Relaxed crystal structures

TlCdClF2 (P4mm), relaxed in r2SCAN+rVV10:
{"group": "P4mm", "cell": {"a": 4.415, "c": 5.309}, "sites": [["Tl", "1a", 0, 0, 0], ["Cd", "1b", 0.5, 0.5, 0.3849], ["Cl", "1b", 0.5, 0.5, 0.8621], ["F", "2c", 0.5, 0, 0.3314]]}

Tl2BaCdBr2F4 (P4/nmm), relaxed in r2SCAN+rVV10:
{"group": "P4/nmm", "origin": 2, "cell": {"a": 5.65, "c": 13.778}, "sites": [["Cd", "2a", 0.75, 0.25, 0], ["Ba", "2c", 0.25, 0.25, 0.2118], ["Tl", "2c", 0.25, 0.25, 0.7956], ["Tl", "2c", 0.25, 0.25, 0.5224], ["Br", "4f", 0.75, 0.25, 0.3566], ["F", "8j", 0.003, 0.003, 0.0943]]}

Tl3BaCd2Cl3F6 (Cmcm), relaxed in r2SCAN+rVV10:
{"group": "Cmcm", "cell": {"a": 5.496, "b": 39.833, "c": 5.495}, "sites": [["Cd", "4c", 0, 0.967, 0.25], ["Cd", "4c", 0, 0.533, 0.25], ["Ba", "4c", 0, 0.1087, 0.25], ["Tl", "4c", 0, 0.3952, 0.25], ["Tl", "4c", 0, 0.2107, 0.25], ["Tl", "4c", 0, 0.3056, 0.25], ["Cl", "4c", 0, 0.8449, 0.25], ["Cl", "4c", 0, 0.6551, 0.25], ["Cl", "4c", 0, 0.75, 0.25], ["F", "8e", 0.2502, 0, 0], ["F", "16h", 0.2473, 0.0663, 0.0026]]}

Tl2CaCdF6 (Pmma), relaxed in r2SCAN+rVV10:
{"group": "Pmma", "cell": {"a": 5.481, "b": 5.48, "c": 11.024}, "sites": [["Cd", "2e", 0.25, 0, 0.1209], ["Ca", "2f", 0.25, 0.5, 0.8795], ["Tl", "2f", 0.25, 0.5, 0.3799], ["Tl", "2e", 0.25, 0, 0.6203], ["F", "4g", 0, 0.2492, 0], ["F", "8l", 0.001, 0.2493, 0.2417]]}

Tl2CdZnF6 (P2/c), relaxed in r2SCAN+rVV10:
{"group": "P2/c", "cell": {"a": 5.319, "b": 11.015, "c": 5.455, "beta": 98.32}, "sites": [["Cd", "2e", 0, 0.1102, 0.25], ["Zn", "2f", 0.5, 0.8569, 0.25], ["Tl", "2f", 0.5, 0.3775, 0.25], ["Tl", "2e", 0, 0.6244, 0.25], ["F", "4g", 0.2499, 0.9729, 0.0886], ["F", "4g", 0.728, 0.7829, 0.0239], ["F", "4g", 0.2341, 0.7421, 0.9794]]}

TlCdF3 (P4/nmm), relaxed in r2SCAN+rVV10:
{"group": "P4/nmm", "origin": 2, "cell": {"a": 3.858, "c": 10.997}, "sites": [["Cd", "2c", 0.25, 0.25, 0.1203], ["Tl", "2c", 0.25, 0.25, 0.6204], ["F", "2a", 0.75, 0.25, 0], ["F", "4f", 0.75, 0.25, 0.2413]]}

Tl2SrCdF6 (Pmma), relaxed in r2SCAN+rVV10:
{"group": "Pmma", "cell": {"a": 5.634, "b": 5.642, "c": 10.908}, "sites": [["Cd", "2e", 0.25, 0, 0.1254], ["Sr", "2f", 0.25, 0.5, 0.8737], ["Tl", "2f", 0.25, 0.5, 0.3873], ["Tl", "2e", 0.25, 0, 0.6135], ["F", "4g", 0, 0.2354, 0], ["F", "8l", 0.0096, 0.2422, 0.2518]]}

Tl2CaCdF6 (P4/mmm), relaxed in r2SCAN+rVV10:
{"group": "P4/mmm", "cell": {"a": 3.875, "c": 22.007}, "sites": [["Cd", "1a", 0, 0, 0], ["Cd", "1b", 0, 0, 0.5], ["Ca", "2h", 0.5, 0.5, 0.1212], ["Tl", "2g", 0, 0, 0.2516], ["Tl", "2h", 0.5, 0.5, 0.371], ["F", "4i", 0, 0.5, 0.0605], ["F", "4i", 0, 0.5, 0.1822], ["F", "4i", 0, 0.5, 0.4398]]}
